Relaxed point defects in CaTiO3 (Pnma)

Each is one defect in a periodic cell, named by the atoms that it adds and removes. Nearby atoms may have rearranged, and its site needn't be the most stable one. Unless it was free, the lattice is the bulk crystal's, which may come from another functional.

One interstitial Ni atom (Ca16NiO48Ti16, charge +1, atomic moments summing to 1 μB), loosely relaxed in r2SCAN:
81
Lattice="0 0 10.7247 -5.4507 -7.6239 5.3623 5.4507 -7.6239 5.3623" pbc="T T T"
Ti 2.684 -3.796 2.695
Ca -0.226 -1.902 2.701
O 1.158 -3.474 3.801
O -1.549 -3.558 4.24
O 0.089 -5.728 4.952
Ca -2.149 -5.727 5.25
Ti 0.018 -7.661 5.39
Ca 2.89 -5.725 5.373
Ti 0.016 -3.789 5.391
Ti -0.022 -0.039 5.436
O 0.136 -1.924 5.815
O -3.843 -7.567 6.38
O 1.612 -7.345 6.503
O 1.608 -4.112 6.505
O 4.313 -7.378 6.924
O -1.118 -7.305 6.9
O -1.121 -4.151 6.899
O -2.625 -9.539 7.615
O 2.853 -9.546 7.682
Ti 2.677 -7.666 8.044
Ca 0.244 -5.726 7.989
Ti 2.676 -3.786 8.043
Ca -0.275 -9.508 8.118
Ti -2.792 -7.662 8.051
Ca -0.275 -1.944 8.119
O -3.041 -5.728 8.243
O 2.696 -5.728 8.467
O 1.112 -11.138 9.124
O -4.309 -7.944 9.178
O 1.152 -7.929 9.165
O 1.151 -3.527 9.166
O -1.624 -11.131 9.603
O -1.621 -7.855 9.556
O 3.914 -7.886 9.615
O -1.622 -3.598 9.557
O -0.128 -13.351 10.335
O -0.117 -5.727 10.282
Ca 2.476 -9.536 10.65
Ti -0.071 -11.384 10.701
Ca -2.926 -9.491 10.706
Ti -0.035 -7.599 10.747
Ca -2.58 -5.727 10.692
Ti -0.035 -3.855 10.747
Ca 2.919 -5.725 10.837
O -0.005 -9.495 11.063
O -0.004 -1.959 11.063
O 1.603 -11.509 11.744
Ni 1.213 -13.35 11.819
O -3.828 -7.363 11.843
O 1.552 -7.337 11.844
O 1.549 -4.117 11.846
O -1.143 -11.702 12.282
O 4.312 -7.385 12.323
O -1.151 -7.31 12.267
O -1.154 -4.146 12.265
O -2.598 -9.534 13.043
O 2.826 -9.541 12.979
Ti 2.659 -11.413 13.413
Ca -0.225 -9.553 13.426
Ti 2.685 -7.655 13.421
Ti -2.76 -7.627 13.411
Ca 0.221 -5.725 13.364
Ca -0.333 -13.347 13.725
O -2.841 -5.728 13.803
O 2.626 -5.728 13.767
O 1.14 -11.139 14.54
O 1.158 -7.983 14.526
O -4.338 -7.943 14.486
O -1.535 -11.197 14.974
O -1.55 -7.899 14.965
O 3.827 -7.946 14.968
O -0.062 -13.352 15.904
Ca -2.974 -9.543 16.011
Ca 2.523 -9.584 16.069
Ti 5.38 -7.695 16.065
Ti -0.022 -11.411 16.161
O 0.135 -9.531 16.539
O 1.62 -11.717 17.206
O -1.141 -11.697 17.682
Ca 0.206 -13.351 18.715
Ti 2.69 -11.448 18.772

One interstitial Ni atom (Ca16NiO48Ti16, charge +3, atomic moments summing to 0.9 μB), loosely relaxed in r2SCAN:
81
Lattice="0 0 10.7247 -5.4507 -7.6239 5.3623 5.4507 -7.6239 5.3623" pbc="T T T"
Ca -0.231 -1.908 2.751
O 1.172 -3.487 3.802
O -1.544 -3.582 4.218
O 0.092 -5.728 4.966
Ca -2.143 -5.726 5.175
Ti 0.016 -7.659 5.391
Ca 2.866 -5.726 5.417
Ti 0.016 -3.792 5.391
O 0.091 -1.924 5.764
O -3.834 -7.432 6.365
O 1.602 -7.378 6.495
O 1.6 -4.078 6.497
O -1.138 -7.309 6.895
O 4.325 -7.346 6.903
O -1.14 -4.145 6.893
O -2.655 -9.521 7.603
O 2.873 -9.54 7.676
Ca 0.239 -5.725 7.973
Ti 2.665 -11.432 8.057
Ca -0.249 -9.515 8.061
Ti -2.751 -7.712 8.093
Ti 2.653 -7.673 8.052
O -3.153 -5.728 8.103
Ti 2.653 -3.779 8.05
Ca -0.249 -1.939 8.062
O 2.648 -5.728 8.431
O 1.122 -11.116 9.135
O 1.155 -7.954 9.169
O -4.298 -7.92 9.175
O 1.155 -3.504 9.169
O -1.607 -11.139 9.599
O -1.608 -7.863 9.566
O 3.912 -7.84 9.598
O -1.608 -3.594 9.564
O -0.088 -5.728 10.276
O 0.101 -13.352 10.441
Ca 2.518 -9.528 10.629
Ti -0.138 -11.314 10.694
Ca -2.973 -9.502 10.719
Ti 5.424 -7.657 10.805
Ti -0.024 -7.579 10.762
Ca -2.575 -5.727 10.796
Ca 2.897 -5.725 10.803
Ti -0.025 -3.874 10.762
O 0.077 -9.513 11.123
O 0.075 -1.942 11.121
O 1.617 -11.648 11.726
O -3.842 -7.403 11.84
O 1.564 -7.322 11.846
O 1.561 -4.132 11.848
Ni 1.267 -13.352 11.91
O -1.15 -7.315 12.24
O -1.153 -4.141 12.238
O -1.129 -11.733 12.262
O 4.309 -7.406 12.337
O 2.794 -9.558 12.968
O -2.578 -9.54 13.04
Ti -2.786 -7.643 13.422
Ti 2.659 -7.629 13.392
Ca 0.196 -5.725 13.372
Ti 2.659 -3.823 13.392
Ti 2.698 -11.367 13.454
Ca -0.232 -9.545 13.476
O -2.844 -5.728 13.74
Ca -0.428 -13.348 13.783
O 2.646 -5.727 13.787
O 1.15 -11.162 14.535
O -4.331 -7.964 14.497
O 1.17 -7.967 14.526
O -1.547 -7.873 14.946
O -1.538 -11.243 14.957
O 3.841 -7.939 14.964
O -0.059 -13.352 15.943
Ca -2.934 -9.55 15.99
Ca 2.476 -9.575 16.08
Ti 5.312 -7.763 16.057
Ti -0.028 -11.419 16.167
O 0.09 -9.531 16.487
O 1.607 -11.676 17.202
O -1.145 -11.675 17.695
Ca 0.191 -13.351 18.743

One interstitial P atom (Ca16O48PTi16, charge -1), loosely relaxed in r2SCAN:
81
Lattice="0 0 10.7247 -5.4507 -7.6239 5.3623 5.4507 -7.6239 5.3623" pbc="T T T"
Ca -0.302 -1.971 2.743
O 1.191 -3.494 3.752
O -1.583 -3.481 4.195
O -0.15 -5.693 4.948
Ti -0.021 -7.63 5.423
Ca -2.552 -5.727 5.418
Ca 2.984 -5.721 5.388
Ti -0.006 -3.821 5.374
O 0.156 -1.855 5.684
O -3.836 -7.477 6.368
O 1.623 -4.118 6.449
O 1.613 -7.288 6.463
O -1.072 -7.368 6.921
O 4.317 -7.387 6.903
O -1.061 -3.876 6.851
O -2.456 -9.695 7.456
O 2.784 -9.537 7.616
Ti -2.889 -7.951 7.931
Ca 0.403 -5.657 7.952
Ca -0.249 -1.922 8.017
Ti 2.698 -11.411 8.074
Ca -0.197 -9.563 8.08
Ti 2.729 -7.639 8.057
P -2.201 -5.854 8.308
O 2.709 -5.725 8.426
O -4.341 -7.961 9.063
O 1.163 -7.922 9.147
O 1.158 -3.545 9.135
O 1.169 -11.152 9.188
O -3.427 -5.228 9.199
O -1.533 -11.178 9.598
O -1.533 -8.19 9.632
O 3.863 -7.957 9.576
O -1.529 -3.359 9.614
O -0.085 -5.745 10.342
O -0.042 -13.377 10.363
Ti -0.017 -11.416 10.746
Ca -2.973 -9.621 10.69
Ca 2.501 -9.521 10.682
Ti -0.075 -7.661 10.661
Ti -0.047 -3.803 10.692
Ca 2.943 -5.73 10.755
Ca -2.413 -5.71 11.096
O 0.176 -9.561 11.166
O 0.142 -1.943 11.165
O -3.876 -7.316 11.816
O 1.596 -7.318 11.842
O 1.589 -4.177 11.839
O 1.57 -11.743 11.894
O -1.141 -11.744 12.272
O -1.13 -7.35 12.294
O 4.331 -7.313 12.256
O -1.134 -4.114 12.297
O 2.854 -9.454 12.946
O -2.641 -9.534 12.98
Ca 0.148 -13.398 13.325
Ti 2.721 -3.88 13.347
Ti -2.687 -11.419 13.41
Ca -0.279 -9.399 13.43
Ti -2.762 -7.64 13.439
Ti 2.66 -7.625 13.367
Ca 0.246 -5.724 13.363
Ti 2.609 -11.301 13.45
O -2.842 -5.725 13.76
O 2.686 -5.733 13.821
O -4.332 -7.965 14.47
O 1.143 -7.857 14.512
O 1.074 -10.736 14.564
O -1.585 -11.104 14.934
O -1.614 -7.919 14.951
O 3.885 -7.938 14.954
O -0.215 -13.329 15.62
Ca -2.993 -9.576 15.954
Ca 2.455 -9.47 16.041
Ti -0.007 -15.223 16.114
Ti 0.027 -11.44 16.051
Ti 5.403 -7.678 16.059
O 0.075 -9.496 16.533
O 1.56 -11.711 17.208
O -1.111 -11.813 17.605
Ca 0.183 -13.345 18.755

One interstitial P atom (Ca16O48PTi16, charge +1), loosely relaxed in r2SCAN:
81
Lattice="0 0 10.7247 -5.4507 -7.6239 5.3623 5.4507 -7.6239 5.3623" pbc="T T T"
Ca -0.175 -1.83 2.666
O 1.197 -3.49 3.789
O -1.403 -3.213 4.097
O -0.172 -5.685 4.912
Ca -2.695 -6.357 5.204
Ti 0.084 -3.839 5.239
Ti 5.396 -7.598 5.357
Ca 2.968 -5.677 5.427
P -2.686 -3.903 5.652
O 0.101 -1.872 5.808
O 1.533 -7.254 6.472
O 1.515 -4.11 6.478
O -3.999 -7.455 6.652
O 4.236 -7.278 6.835
O -1.348 -4.061 6.795
O -1.211 -7.306 6.882
O 2.81 -9.472 7.606
O -2.579 -9.556 7.668
Ca 0.161 -5.68 7.946
Ti 2.698 -7.618 7.991
Ti 2.727 -11.429 8.101
Ca -0.189 -9.508 8.107
Ti -2.715 -7.583 8.093
Ti 2.702 -3.821 8.076
Ca -0.238 -1.864 8.104
O 2.592 -5.678 8.409
O -2.776 -5.733 8.586
O 1.121 -11.192 9.092
O 1.14 -3.477 9.143
O -4.237 -7.964 9.245
O 1.185 -7.882 9.169
O 3.99 -7.744 9.471
O -1.553 -11.13 9.634
O -1.518 -7.989 9.598
O -1.582 -3.516 9.629
O -0.053 -13.361 10.301
O -0.109 -5.717 10.281
Ca -2.968 -9.536 10.642
Ti -0.054 -11.375 10.731
Ca 2.62 -9.013 10.747
Ti -5.41 -7.649 10.732
Ti -0.011 -7.576 10.701
Ca 2.994 -5.677 10.727
Ti 0.004 -3.8 10.763
Ca -2.487 -5.69 10.878
O 0.208 -9.548 11.137
O 0.081 -1.917 11.072
O 1.626 -4.103 11.827
O -3.871 -7.32 11.871
O 1.57 -7.229 11.871
O 1.489 -12.046 12.072
O -1.117 -7.345 12.249
O 4.257 -7.348 12.236
O -1.152 -11.733 12.266
O -1.098 -4.096 12.264
O -2.616 -9.539 12.931
O 2.771 -9.509 13.095
Ti -2.702 -7.692 13.32
Ca 0.222 -5.725 13.344
Ca 0.147 -13.413 13.416
Ca -0.218 -9.524 13.438
Ti 2.704 -7.576 13.439
Ti 2.661 -11.393 13.595
O -2.729 -5.718 13.682
O 2.638 -5.698 13.852
O 1.14 -7.898 14.543
O 1.127 -11.047 14.595
O -4.21 -7.88 14.58
O -1.527 -8.038 14.894
O 3.897 -7.925 14.935
O -1.587 -11.151 14.972
O -0.025 -13.297 15.743
Ti 0.026 -11.437 16.14
Ca -2.955 -9.584 16.069
Ca 2.501 -9.498 16.063
Ti 0.005 -7.644 16.078
O 0.097 -9.494 16.533
O 1.622 -11.661 17.204
O -1.111 -11.746 17.678
Ca 0.26 -13.357 18.722
Ti -2.685 -11.419 18.725

One interstitial P atom (Ca16O48PTi16, charge +3), loosely relaxed in r2SCAN:
81
Lattice="0 0 10.7247 -5.4507 -7.6239 5.3623 5.4507 -7.6239 5.3623" pbc="T T T"
Ca -0.275 -1.939 2.69
O 1.158 -3.442 3.838
O -1.571 -3.631 4.277
Ca -3.321 -5.717 4.877
O 0.144 -5.718 4.972
Ti 0.009 -3.833 5.28
Ti 5.346 -7.665 5.411
Ca 2.863 -5.716 5.428
O 0.012 -1.971 5.853
O 1.624 -7.361 6.544
O 1.621 -4.077 6.546
O -3.874 -7.393 6.556
P -1.875 -5.718 6.87
O 4.337 -7.412 6.978
O -1.021 -7.054 7.138
O -1.021 -4.382 7.137
O -2.539 -9.555 7.584
O 2.8 -9.53 7.746
Ti -2.884 -7.86 8.144
Ti 2.727 -7.636 8.066
Ca -0.172 -9.559 8.182
Ca 0.551 -5.718 8.226
Ca -0.173 -1.878 8.181
O -2.695 -5.718 8.305
O 2.818 -5.718 8.47
O 1.174 -11.301 9.195
O -4.339 -8.008 9.202
O 1.169 -7.853 9.212
O 1.171 -3.585 9.214
O -1.588 -11.118 9.623
O -1.629 -7.968 9.634
O -1.628 -3.469 9.633
O 3.884 -7.946 9.653
O -0.166 -13.343 10.402
O -0.172 -5.719 10.402
Ca 2.499 -9.581 10.644
Ti -0.051 -7.627 10.737
Ti -0.053 -3.806 10.736
Ti -0.105 -11.394 10.774
Ca -2.999 -9.577 10.781
Ti 5.364 -7.667 10.787
Ca -2.588 -5.717 10.789
Ca 2.951 -5.718 10.794
O 0.136 -9.528 11.07
O 0.136 -1.909 11.07
O -3.862 -7.454 11.804
O 1.576 -11.668 11.919
O 1.564 -7.312 11.905
O 1.561 -4.126 11.907
O -1.116 -11.651 12.338
O -1.116 -7.438 12.306
O 4.292 -7.299 12.317
O -1.12 -3.998 12.303
O 2.912 -9.507 12.945
O -2.648 -9.53 13.108
Ti -2.762 -7.64 13.337
Ca 0.125 -5.715 13.333
Ca 0.125 -13.341 13.394
Ti -2.724 -11.421 13.428
Ca -0.274 -9.496 13.415
Ti 2.692 -7.582 13.399
Ti 2.691 -3.856 13.399
Ti 2.566 -11.2 13.505
O -2.769 -5.718 13.457
O 2.609 -5.72 13.847
O 1.112 -11.055 14.564
O 1.158 -7.996 14.563
O -4.278 -7.758 14.555
O -1.566 -11.115 15.015
O 3.863 -7.944 14.986
O -1.572 -7.806 15.001
O -0.032 -13.344 15.747
Ca -2.951 -9.476 16.006
Ti 0.009 -7.598 16.002
Ca 2.454 -9.482 16.143
Ti -0.087 -11.386 16.152
O 0.012 -9.467 16.578
O 1.587 -11.607 17.169
O -1.16 -11.763 17.678
Ca 0.134 -13.342 18.708
Ti 2.688 -11.417 18.7

One interstitial P atom (Ca16O48PTi16, charge +5), loosely relaxed in r2SCAN:
81
Lattice="0 0 10.7247 -5.4507 -7.6239 5.3623 5.4507 -7.6239 5.3623" pbc="T T T"
Ca -0.242 -1.807 2.643
O 1.108 -3.424 3.712
O -0.104 -5.797 4.765
O -1.623 -3.259 4.768
Ti 0.414 -4.154 5.171
Ti -5.421 -7.582 5.407
Ca -2.598 -5.819 5.391
Ca 3.073 -5.806 5.385
O 0.026 -2.057 6.072
P -1.305 -2.812 6.215
O 1.706 -4.229 6.388
O 1.576 -7.308 6.454
O -3.954 -7.315 6.602
O 4.261 -7.381 6.884
O -1.198 -7.288 6.862
O -1.026 -4.155 6.913
O -2.603 -9.532 7.623
O 2.761 -9.512 7.804
Ti 2.693 -7.554 7.983
Ca -0.25 -9.501 8.127
Ti -2.738 -7.671 8.052
Ca 0.214 -5.774 8.098
O 2.7 -5.709 8.425
Ca 0.004 -1.771 8.436
O -2.884 -5.711 8.505
O 1.046 -7.757 9.104
O 1.135 -11.17 9.161
O 1.142 -3.635 9.152
O -4.287 -8.014 9.276
O -1.605 -3.43 9.528
O -1.614 -11.199 9.565
O -1.611 -7.881 9.573
O 3.883 -7.883 9.616
Ca 2.13 -9.293 10.284
O -0.088 -13.331 10.37
O -0.22 -5.683 10.419
Ca -2.846 -9.491 10.724
Ti -0.084 -7.572 10.72
Ca 2.9 -5.73 10.746
Ti 0.017 -11.44 10.767
Ca -2.584 -5.793 10.803
Ti 0.004 -3.8 10.755
O -0.029 -9.514 11.022
O 0.127 -1.88 10.998
O 1.526 -7.379 11.839
O 1.56 -4.104 11.831
O 1.56 -11.754 11.898
O -3.943 -7.345 11.933
O -1.139 -11.664 12.3
O -1.212 -7.374 12.252
O 4.259 -7.233 12.252
O -1.143 -3.937 12.347
O 3.139 -9.687 12.445
O -2.75 -9.537 13.072
Ca 0.16 -5.73 13.178
Ca 0.118 -13.359 13.331
Ti -2.7 -11.428 13.443
Ca -0.271 -9.488 13.377
Ti -2.725 -7.595 13.416
Ti 2.729 -7.479 13.401
Ti 2.57 -11.553 13.584
O -2.709 -5.654 13.795
O 2.522 -5.719 13.822
O 1.125 -11.03 14.537
O 1.23 -8.076 14.522
O -4.188 -7.753 14.659
O -1.519 -7.982 14.924
O 3.914 -7.913 14.877
O -1.573 -11.129 14.976
O -0.034 -13.309 15.653
Ti -0.028 -15.104 16.061
Ti -0.071 -11.386 16.098
Ca -2.912 -9.516 16.052
Ca 2.555 -9.467 16.09
Ti -0.002 -7.721 16.055
O 0.092 -9.549 16.56
O 1.588 -11.734 17.18
O -1.158 -11.781 17.623
Ti 2.61 -11.435 18.639
Ti -2.667 -11.411 18.733
Ca 0.213 -13.347 18.779

One interstitial P atom (Ca16O48PTi16, atomic moments summing to 0.6 μB), loosely relaxed in r2SCAN:
81
Lattice="0 0 10.7247 -5.4507 -7.6239 5.3623 5.4507 -7.6239 5.3623" pbc="T T T"
Ca -0.312 -1.974 2.737
O 1.192 -3.494 3.747
O -1.58 -3.489 4.194
O -0.143 -5.69 4.967
Ti -0.023 -7.626 5.422
Ca -2.548 -5.718 5.353
Ca 2.98 -5.719 5.392
Ti -0.008 -3.804 5.373
O 0.149 -1.86 5.689
O -3.832 -7.399 6.435
O 1.63 -4.104 6.446
O 1.609 -7.289 6.465
O -1.079 -7.368 6.931
O 4.316 -7.389 6.903
O -1.061 -3.868 6.856
O -2.457 -9.713 7.439
O 2.779 -9.53 7.622
Ti -2.911 -8.009 7.941
Ca 0.428 -5.63 7.902
Ca -0.24 -1.904 8.023
Ti 2.692 -11.394 8.074
Ca -0.191 -9.565 8.081
Ti 2.724 -7.635 8.06
P -2.176 -5.898 8.318
O 2.716 -5.72 8.413
O -4.34 -7.995 9.083
O 1.16 -7.909 9.149
O 1.163 -3.546 9.134
O 1.182 -11.158 9.203
O -3.359 -5.287 9.184
O -1.527 -11.178 9.595
O -1.559 -8.16 9.604
O 3.864 -7.946 9.575
O -1.53 -3.347 9.592
O -0.172 -5.737 10.277
O -0.042 -13.373 10.361
Ti -0.018 -11.424 10.745
Ca -2.969 -9.619 10.701
Ca 2.505 -9.515 10.672
Ti -0.08 -7.648 10.655
Ca 2.96 -5.733 10.745
Ti -0.042 -3.804 10.691
O 0.175 -9.556 11.148
Ca -2.439 -5.709 11.174
O 0.167 -1.934 11.162
O -3.888 -7.338 11.835
O 1.574 -7.296 11.837
O 1.572 -4.205 11.832
O 1.594 -11.794 11.931
O -1.133 -11.73 12.273
O -1.131 -7.353 12.282
O 4.314 -7.318 12.255
O -1.134 -4.096 12.285
O 2.828 -9.457 12.945
O -2.631 -9.531 12.994
Ca 0.122 -13.388 13.335
Ti 2.71 -3.898 13.349
Ti -2.684 -11.416 13.408
Ca -0.262 -9.409 13.424
Ti -2.759 -7.651 13.441
Ti 2.651 -7.613 13.361
Ca 0.224 -5.72 13.38
Ti 2.633 -11.276 13.459
O -2.827 -5.721 13.729
O 2.674 -5.738 13.828
O -4.309 -7.954 14.502
O 1.145 -7.866 14.517
O 1.09 -10.787 14.552
O -1.58 -11.114 14.934
O -1.607 -7.903 14.953
O 3.894 -7.936 14.952
O -0.18 -13.333 15.628
Ca -2.98 -9.573 15.934
Ca 2.45 -9.466 16.045
Ti -0.01 -15.228 16.114
Ti 0.012 -11.433 16.064
Ti 5.393 -7.671 16.064
O 0.069 -9.499 16.522
O 1.55 -11.693 17.217
O -1.121 -11.826 17.601
Ca 0.18 -13.35 18.753

One interstitial P atom (Ca16O48PTi16, charge +2, atomic moments summing to 0.6 μB), loosely relaxed in r2SCAN:
81
Lattice="0 0 10.7247 -5.4507 -7.6239 5.3623 5.4507 -7.6239 5.3623" pbc="T T T"
Ca -0.202 -1.853 2.69
O 1.194 -3.497 3.782
O -1.426 -3.409 4.088
O -0.154 -5.713 4.934
Ca -2.641 -6.309 5.199
Ti 0.115 -3.846 5.234
Ti 5.413 -7.607 5.365
Ca 2.96 -5.689 5.428
P -2.695 -3.787 5.742
O 0.062 -1.9 5.764
O 1.548 -7.281 6.468
O 1.507 -4.115 6.487
O -3.968 -7.399 6.63
O -1.418 -4.126 6.741
O 4.243 -7.291 6.832
O -1.206 -7.308 6.889
O 2.816 -9.482 7.642
O -2.588 -9.552 7.664
Ti 2.703 -7.599 7.988
Ca 0.177 -5.699 7.954
Ti 2.711 -11.422 8.052
Ca -0.185 -9.503 8.125
Ti -2.715 -7.592 8.085
Ti 2.706 -3.809 8.083
Ca -0.224 -1.839 8.087
O 2.611 -5.675 8.398
O -2.79 -5.713 8.595
O 1.146 -11.217 9.108
O 1.141 -3.474 9.133
O -4.245 -7.964 9.23
O 1.179 -7.849 9.158
O 3.992 -7.746 9.459
O -1.569 -11.126 9.626
O -1.528 -7.969 9.597
O -1.56 -3.472 9.633
O -0.051 -13.348 10.319
O -0.111 -5.702 10.281
Ca -2.967 -9.521 10.643
Ti -0.097 -11.384 10.709
Ca 2.598 -8.938 10.73
Ti -5.415 -7.643 10.719
Ti -0.022 -7.567 10.703
Ca 2.991 -5.678 10.726
Ti 0.027 -3.798 10.772
Ca -2.484 -5.717 10.896
O 0.209 -9.542 11.097
O 0.115 -1.906 11.098
O 1.632 -4.107 11.827
O -3.882 -7.349 11.873
O 1.555 -7.226 11.882
O 1.528 -11.958 12.051
O 4.247 -7.362 12.219
O -1.125 -7.347 12.25
O -1.101 -4.089 12.24
O -1.138 -11.724 12.266
O -2.616 -9.539 12.936
O 2.778 -9.543 13.059
Ti -2.706 -7.696 13.331
Ca 0.142 -13.412 13.408
Ca -0.204 -9.517 13.405
Ti 2.707 -7.583 13.443
Ca 0.203 -5.724 13.355
Ti 2.655 -11.407 13.703
O -2.735 -5.721 13.69
O 2.638 -5.707 13.848
O 1.154 -7.923 14.548
O 1.115 -11.042 14.597
O -4.206 -7.869 14.586
O -1.527 -8.026 14.9
O 3.912 -7.928 14.922
O -1.588 -11.155 14.972
O -0.031 -13.303 15.739
Ca -2.942 -9.571 16.066
Ca 2.505 -9.47 16.094
Ti 0.011 -7.66 16.075
Ti 0.006 -11.44 16.15
O 0.087 -9.51 16.546
O 1.616 -11.669 17.184
O -1.109 -11.754 17.687
Ca 0.252 -13.377 18.733
Ti -2.688 -11.422 18.717

One interstitial P atom (Ca16O48PTi16, charge +4, atomic moments summing to 0.7 μB), loosely relaxed in r2SCAN:
81
Lattice="0 0 10.7247 -5.4507 -7.6239 5.3623 5.4507 -7.6239 5.3623" pbc="T T T"
Ca -0.28 -1.952 2.679
O 1.154 -3.453 3.841
O -1.578 -3.674 4.244
Ca -3.227 -5.717 4.822
O 0.093 -5.718 4.975
Ti 0.012 -3.844 5.271
Ca 2.876 -5.715 5.454
O -0.062 -1.988 5.843
O 1.595 -7.361 6.542
O 1.592 -4.075 6.545
O -3.74 -7.235 6.598
O 4.35 -7.418 6.963
O -1.142 -7.007 7.104
P -2.049 -5.721 7.063
O -1.145 -4.433 7.102
O -2.57 -9.585 7.573
O 2.791 -9.526 7.756
Ti 2.738 -7.63 8.068
Ca -0.153 -9.582 8.166
Ti -2.872 -7.926 8.2
Ca 0.535 -5.717 8.172
Ca -0.153 -1.855 8.165
O 2.807 -5.718 8.429
O -2.744 -5.72 8.473
O 1.188 -11.312 9.201
O -4.356 -8.062 9.206
O 1.164 -7.842 9.198
O 1.167 -3.594 9.201
O -1.569 -11.115 9.629
O -1.599 -8.027 9.62
O 3.871 -7.915 9.646
O -1.595 -3.409 9.618
O -0.119 -13.343 10.408
O -0.181 -5.719 10.379
Ca 2.559 -9.598 10.627
Ti -0.101 -11.398 10.739
Ti -0.017 -7.631 10.726
Ti -0.016 -3.801 10.726
Ca -3.02 -9.6 10.799
Ti 5.365 -7.664 10.784
Ca 2.958 -5.718 10.761
Ca -2.582 -5.716 10.871
O 0.222 -9.554 11.095
O 0.223 -1.881 11.096
O -3.88 -7.5 11.805
O 1.557 -7.275 11.909
O 1.554 -4.163 11.911
O 1.705 -11.824 11.962
O -1.104 -11.644 12.323
O -1.125 -7.453 12.275
O 4.283 -7.297 12.318
O -1.127 -3.982 12.273
O 2.881 -9.478 12.936
O -2.657 -9.534 13.118
Ti -2.751 -7.65 13.328
Ca 0.106 -5.715 13.326
Ca 0.141 -13.339 13.382
Ti -2.712 -11.427 13.431
Ca -0.278 -9.482 13.403
Ti 2.685 -7.558 13.385
O -2.789 -5.718 13.39
Ti 2.684 -3.878 13.385
Ti 2.58 -11.137 13.562
O 2.615 -5.719 13.881
O 1.097 -11.004 14.57
O 1.155 -7.985 14.566
O -4.262 -7.749 14.562
O -1.578 -11.148 15.008
O 3.882 -7.946 14.992
O -1.577 -7.764 14.97
O -0.014 -13.345 15.749
Ca -2.891 -9.461 15.988
Ti 0.015 -7.586 15.992
Ti -0.086 -11.385 16.149
Ti 5.349 -7.659 16.101
Ca 2.433 -9.459 16.162
O -0.061 -9.451 16.568
O 1.569 -11.561 17.169
O -1.169 -11.766 17.679
Ca 0.133 -13.343 18.709
Ti 2.7 -11.408 18.691
